Relaxed crystal structures

CuNiS4 (P21/c), relaxed in PBE:
{"group": "P2_1/c", "cell": {"a": 5.77, "b": 5.706, "c": 5.703, "beta": 90.52}, "sites": [["Cu", "2a", 0, 0, 0], ["Ni", "2d", 0.5, 0, 0.5], ["S", "4e", 0.4043, 0.3899, 0.3904], ["S", "4e", 0.1104, 0.5985, 0.8994]]}

CuS6 (C2), relaxed in PBE:
{"group": "C2", "cell": {"a": 9.939, "b": 5.338, "c": 20.341, "beta": 118.15}, "sites": [["Cu", "4c", 0.2607, 0.1543, 0.5033], ["S", "4c", 0.938, 0.0901, 0.0291], ["S", "4c", 0.0293, 0.8218, 0.1125], ["S", "4c", 0.2123, -0.0216, 0.2038], ["S", "4c", 0.1274, 0.182, 0.2644], ["S", "4c", 0.0838, 0.9451, 0.3301], ["S", "4c", 0.2984, 0.9016, 0.4303]]}

S (P3121), relaxed in PBE:
{"group": "P3_121", "cell": {"a": 5.221, "c": 4.42}, "sites": [["S", "3a", 0.162, 0, "1/3"]]}

Cu3S4 (P-4), relaxed in PBE:
{"group": "P-4", "cell": {"a": 5.037, "c": 5.195}, "sites": [["Cu", "1a", 0, 0, 0], ["Cu", "1b", 0, 0, 0.5], ["Cu", "1c", 0.5, 0.5, 0], ["S", "4h", 0.149, 0.6489, 0.2448]]}

Cu4S5 (P63/mmc), relaxed in PBE:
{"group": "P6_3/mmc", "cell": {"a": 3.782, "c": 25.384}, "sites": [["Cu", "2a", 0, 0, 0], ["Cu", "2b", 0, 0, 0.25], ["Cu", "4f", "2/3", "1/3", 0.1579], ["S", "4f", "1/3", "2/3", 0.0456], ["S", "4f", "1/3", "2/3", 0.1279], ["S", "2d", "2/3", "1/3", 0.25]]}

CuNiS4 (P2/m), relaxed in PBE:
{"group": "P2/m", "cell": {"a": 4.654, "b": 3.595, "c": 5.709, "beta": 90.66}, "sites": [["Cu", "1a", 0, 0, 0], ["Ni", "1h", 0.5, 0.5, 0.5], ["S", "2m", 0.1869, 0, 0.5992], ["S", "2n", 0.3297, 0.5, 0.1154]]}

Cu2TeS3 (Cc), relaxed in PBE:
{"group": "Cc", "cell": {"a": 6.49, "b": 11.086, "c": 7.279, "beta": 108.45}, "sites": [["Te", "4a", 0.0102, 0.1291, 0.0225], ["Cu", "4a", 0.0208, 0.4388, 0.9936], ["Cu", "4a", 0.9846, 0.7587, 0.9844], ["S", "4a", 0.6208, 0.1012, 0.839], ["S", "4a", 0.1173, 0.2802, 0.8205], ["S", "4a", 0.1576, 0.9396, 0.9528]]}

Cu2SeS3 (R-3), relaxed in PBE:
{"group": "R-3", "cell": {"a": 8.361, "c": 10.294}, "sites": [["Cu", "3a", 0, 0, 0], ["Cu", "9e", 0.5, 0, 0], ["Se", "6c", 0, 0, 0.3864], ["S", "18f", 0.565, 0.6327, 0.5345]]}

Cu7S8 (R-3m), relaxed in PBE:
{"group": "R-3m", "cell": {"a": 3.787, "c": 62.899}, "sites": [["Cu", "3a", 0, 0, 0], ["Cu", "6c", 0, 0, 0.0981], ["Cu", "6c", 0, 0, 0.2693], ["Cu", "6c", 0, 0, 0.1946], ["S", "6c", 0, 0, 0.3518], ["S", "6c", 0, 0, 0.385], ["S", "6c", 0, 0, 0.2319], ["S", "6c", 0, 0, 0.4831]]}

CuS4 (P2), relaxed in PBE:
{"group": "P2", "cell": {"a": 7.846, "b": 10.392, "c": 7.843, "beta": 89.99}, "sites": [["Cu", "2e", 0.25, 0, 0.2501], ["Cu", "2e", 0.25, 0.0001, 0.7499], ["S", "2e", 0.3687, 0.063, 0.0001], ["S", "2e", 0.1314, 0.0637, 0.5], ["S", "2e", 0, 0.9366, 0.1311], ["S", "2e", 0.5, 0.9357, 0.3686], ["S", "2e", 0.2937, 0.5332, 0.0699], ["S", "2e", 0.1597, 0.4395, 0.2581], ["S", "2e", 0.93, 0.5337, 0.2938], ["S", "2e", 0.7424, 0.4393, 0.1601]]}
